Relaxed structures: Ni3Sn2 with Pt on 6 of 12 Ni sites and In on 3 of 8 Sn sites

The cell and atoms relaxed within their starting symmetry. The learned potential PET-MAD chose the sites of any additives.

The crystal (In3Ni6Pt6Sn5), relaxed in r2SCAN:
20
Lattice="5.3955 0.0022 -0.0094 0.003 7.3662 0.0118 -0.0149 0.0135 8.3735" pbc="T T T"
In 1.272 6.925 0.818
Ni 0.018 1.934 1.034
Pt 2.676 1.934 1.031
Ni 1.295 4.385 1.032
Sn 4.068 4.348 1.124
Sn 4.073 0.742 3.008
Ni 1.337 0.699 3.114
Pt 0.001 5.625 3.139
Pt 2.686 5.638 3.114
In 1.347 3.211 3.298
In 4.039 4.179 5.078
Pt 5.384 1.761 5.235
Pt 2.697 1.744 5.268
Ni 4.049 6.709 5.282
Sn 1.312 6.637 5.36
Sn 1.313 3.039 7.251
Ni 4.084 2.966 7.34
Pt 2.704 5.445 7.336
Ni 5.354 5.449 7.328
Sn 4.127 0.449 7.567
